Relaxed structures from a DFT study of these cases:
- the reaction MgH* + Cl* + H2(g) → MgH2* + HCl(g) at a top Mg atom (originally bonded to 5 Cl) on MgCl2(10-14)
- the reaction MgH2* → Mg vacancy + MgH2(g) at a top Mg atom (originally bonded to 5 Cl) on MgCl2(10-14)
- the reaction Mg* + 2 Cl* → Mg vacancy + MgCl2(g) at a top Mg atom (originally bonded to 5 Cl) on MgCl2(10-14)
- the reaction Mg* + 2 Cl* + 2 H2(g) → Mg vacancy + MgH2(g) + 2 HCl(g) at a top Mg atom (originally bonded to 5 Cl) on MgCl2(10-14)
- the etch reaction MgCl2(s) + 2 H2(g) → MgH2(g) + 2 HCl(g) of bulk MgCl2 (R-3m)
- a top Mg atom (originally bonded to 5 Cl) carrying 1 H (the surface has 1 Cl fewer) on MgCl2(10-14)
- a top Mg atom (originally bonded to 5 Cl) carrying 2 H (the surface has 2 Cl fewer) on MgCl2(10-14)

They can include metastable forms and reference structures, such as a clean host or a free molecule. Learned potentials proposed many of the starting structures, and made any amorphous part.

A slab (46 Cl, 2 H and 24 Mg atoms), relaxed in r2SCAN+rVV10 with the first 18 atoms held:
72
Lattice="13.0282 0 0 -5.1109 11.9838 0 0 0 27.5" pbc="T T F"
Cl 9.892 1.832 6.002
Cl 6.869 3.83 6.003
Cl 3.846 5.826 6.003
Cl 0.823 7.823 6.002
Cl -2.2 9.82 6
Cl 7.805 11.818 6
Cl 5.068 1.102 6.438
Cl 2.045 3.099 6.439
Cl -0.978 5.096 6.438
Cl 9.027 7.093 6.437
Cl 6.004 9.091 6.437
Cl 2.981 11.088 6.437
Mg 7.574 1.609 6.532
Mg 4.551 3.606 6.533
Mg 1.528 5.603 6.533
Mg -1.496 7.6 6.531
Mg 8.51 9.597 6.531
Mg 5.486 11.595 6.531
Mg 4.959 0.939 8.921
Mg 1.934 2.944 8.919
Mg -1.077 4.933 8.918
Mg 8.921 6.929 8.922
Mg 5.89 8.915 8.922
Mg 2.864 10.914 8.923
Cl 2.511 0.521 8.964
Cl 7.427 1.384 8.957
Cl -0.508 2.52 8.962
Cl 4.411 3.393 8.96
Cl 9.497 4.514 8.964
Cl 1.393 5.399 8.956
Cl 6.469 6.496 8.994
Cl -1.635 7.388 8.958
Cl 3.435 8.489 8.988
Cl 8.363 9.374 8.957
Cl 0.412 10.498 8.995
Cl 5.334 11.363 8.956
Cl 4.889 0.857 11.442
Cl 9.966 1.949 11.37
Cl 1.865 2.859 11.434
Cl -1.129 4.837 11.434
Cl 8.872 6.831 11.444
Cl 5.826 8.824 11.449
Cl 2.806 10.82 11.449
Cl 7.886 11.933 11.373
Mg 2.428 0.446 11.476
Mg -0.588 2.402 11.503
Cl 6.996 3.947 11.478
Mg 9.459 4.406 11.474
Cl 3.949 5.942 11.485
Mg 6.425 6.404 11.517
Cl 0.891 7.962 11.486
Mg 3.372 8.394 11.507
Cl -2.139 9.983 11.479
Mg 0.343 10.422 11.518
H -0.831 2.042 13.363
Mg 12.733 0.002 13.783
Mg 10.124 1.729 13.781
Mg 6.936 3.665 13.892
Mg 3.83 5.709 13.904
Mg 0.726 7.76 13.905
Mg -2.368 9.821 13.894
Cl 2.25 0.384 13.957
Cl 9.474 4.213 13.956
Cl 6.347 6.215 13.996
Cl 3.27 8.24 13.994
Cl 0.202 10.278 13.995
H 10.966 0.168 14.369
Cl 7.77 1.46 14.367
Cl 4.598 3.484 14.429
Cl 1.482 5.529 14.421
Cl -1.62 7.597 14.43
Cl 8.302 9.722 14.373

A slab (46 Cl, 2 H and 24 Mg atoms), relaxed in r2SCAN+rVV10 with the first 18 atoms held:
72
Lattice="13.0282 0 0 -5.1109 11.9838 0 0 0 27.5" pbc="T T F"
Cl 9.892 1.832 6.002
Cl 6.869 3.83 6.003
Cl 3.846 5.826 6.003
Cl 0.823 7.823 6.002
Cl -2.2 9.82 6
Cl 7.805 11.818 6
Cl 5.068 1.102 6.438
Cl 2.045 3.099 6.439
Cl -0.978 5.096 6.438
Cl 9.027 7.093 6.437
Cl 6.004 9.091 6.437
Cl 2.981 11.088 6.437
Mg 7.574 1.609 6.532
Mg 4.551 3.606 6.533
Mg 1.528 5.603 6.533
Mg -1.496 7.6 6.531
Mg 8.51 9.597 6.531
Mg 5.486 11.595 6.531
Mg 4.95 0.935 8.92
Mg 1.914 2.93 8.93
Mg -1.065 4.96 8.919
Mg 8.928 6.922 8.923
Mg 5.899 8.921 8.921
Mg 2.861 10.909 8.914
Cl 2.488 0.516 8.967
Cl 7.435 1.381 8.962
Cl -0.564 2.532 9.011
Cl 4.399 3.381 8.959
Cl 9.536 4.491 8.998
Cl 1.398 5.388 8.953
Cl 6.483 6.497 8.961
Cl -1.632 7.4 8.95
Cl 3.448 8.493 8.973
Cl 8.366 9.381 8.954
Cl 0.407 10.496 8.966
Cl 5.332 11.381 8.962
Cl 12.926 0.028 11.405
Cl 4.874 0.838 11.431
Cl 1.837 2.847 11.438
Cl 7.074 3.937 11.369
Cl -1.078 4.927 11.442
Cl 3.964 5.927 11.424
Cl 8.886 6.841 11.425
Cl 0.918 7.949 11.442
Cl 5.844 8.813 11.431
Cl -2.143 9.96 11.437
Cl 2.798 10.824 11.426
Mg 2.401 0.435 11.481
Mg -0.678 2.487 11.531
Mg 9.544 4.409 11.515
Mg 6.444 6.386 11.48
Mg 3.396 8.39 11.495
Mg 0.339 10.398 11.485
H 10.253 2.481 11.745
Mg 9.731 1.88 13.551
H 7.863 1.914 13.817
Mg 6.97 3.568 13.756
Mg 3.864 5.628 13.837
Mg 7.635 11.751 13.809
Cl 2.276 0.242 13.949
Cl 6.314 6.173 13.936
Mg 0.789 7.696 13.863
Mg -2.308 9.73 13.854
Cl -0.726 2.251 13.983
Cl 9.37 4.36 13.996
Cl 3.284 8.196 13.962
Cl 0.232 10.231 13.959
Cl 5.242 11.603 14.072
Cl 4.651 3.377 14.325
Cl 1.534 5.457 14.37
Cl -1.548 7.515 14.385
Cl 8.369 9.537 14.358

A slab (46 Cl, 2 H and 24 Mg atoms), relaxed in r2SCAN+rVV10 with the first 18 atoms held:
72
Lattice="13.0282 0 0 -5.1109 11.9838 0 0 0 27.5" pbc="T T F"
Cl 9.892 1.832 6.002
Cl 6.869 3.83 6.003
Cl 3.846 5.826 6.003
Cl 0.823 7.823 6.002
Cl -2.2 9.82 6
Cl 7.805 11.818 6
Cl 5.068 1.102 6.438
Cl 2.045 3.099 6.439
Cl -0.978 5.096 6.438
Cl 9.027 7.093 6.437
Cl 6.004 9.091 6.437
Cl 2.981 11.088 6.437
Mg 7.574 1.609 6.532
Mg 4.551 3.606 6.533
Mg 1.528 5.603 6.533
Mg -1.496 7.6 6.531
Mg 8.51 9.597 6.531
Mg 5.486 11.595 6.531
Mg 4.952 0.929 8.926
Mg 1.919 2.935 8.947
Cl 9.483 4.511 8.932
Mg -1.094 4.928 8.917
Cl 6.471 6.52 8.946
Mg 8.932 6.928 8.91
Cl -1.63 7.397 8.947
Mg 5.908 8.937 8.91
Mg 2.88 10.925 8.922
Cl 2.5 0.509 9.019
Cl 7.419 1.382 8.957
Cl -0.51 2.513 9.033
Cl 4.393 3.377 8.964
Cl 1.388 5.387 8.961
Cl 3.457 8.503 8.98
Cl 8.376 9.391 8.958
Cl 0.426 10.49 8.989
Cl 5.351 11.379 8.956
Cl 9.925 1.924 11.366
Cl 6.923 3.96 11.379
Cl -1.19 4.914 11.403
Mg 6.441 6.411 11.446
Cl 8.872 6.828 11.412
Cl 5.863 8.843 11.435
Mg 2.454 0.436 11.534
Cl 4.905 0.825 11.467
Cl 1.859 2.84 11.5
Mg 9.398 4.37 11.46
Cl 3.982 5.956 11.455
Cl 0.953 7.932 11.471
Mg 3.415 8.401 11.491
Cl -2.095 9.943 11.483
Mg 0.382 10.387 11.498
Cl 2.827 10.819 11.45
Cl 12.995 0.003 11.56
Mg -0.641 2.502 11.611
H 9.185 4.078 13.337
H -1.079 2.597 13.422
Mg 10.161 2.196 13.788
Mg 7.12 3.849 13.802
Mg 3.944 5.672 13.872
Cl 6.451 6.276 13.943
Mg 0.893 7.658 13.889
Mg -2.14 9.612 13.888
Mg 7.905 11.436 13.887
Cl 3.362 8.213 13.983
Cl 0.302 10.195 13.993
Cl 2.331 0.171 14.053
Cl 4.766 3.489 14.336
Cl 1.629 5.442 14.414
Cl -1.416 7.404 14.432
Cl 8.572 9.254 14.385
Cl 10.974 0.061 14.769
Cl 8.042 1.971 14.892

A molecule (2 H and 1 Mg atoms), relaxed in r2SCAN+rVV10:
3
pbc="F F F"
Mg 0 0 0
H 1.272 1.028 0.48
H -1.272 -1.028 -0.48
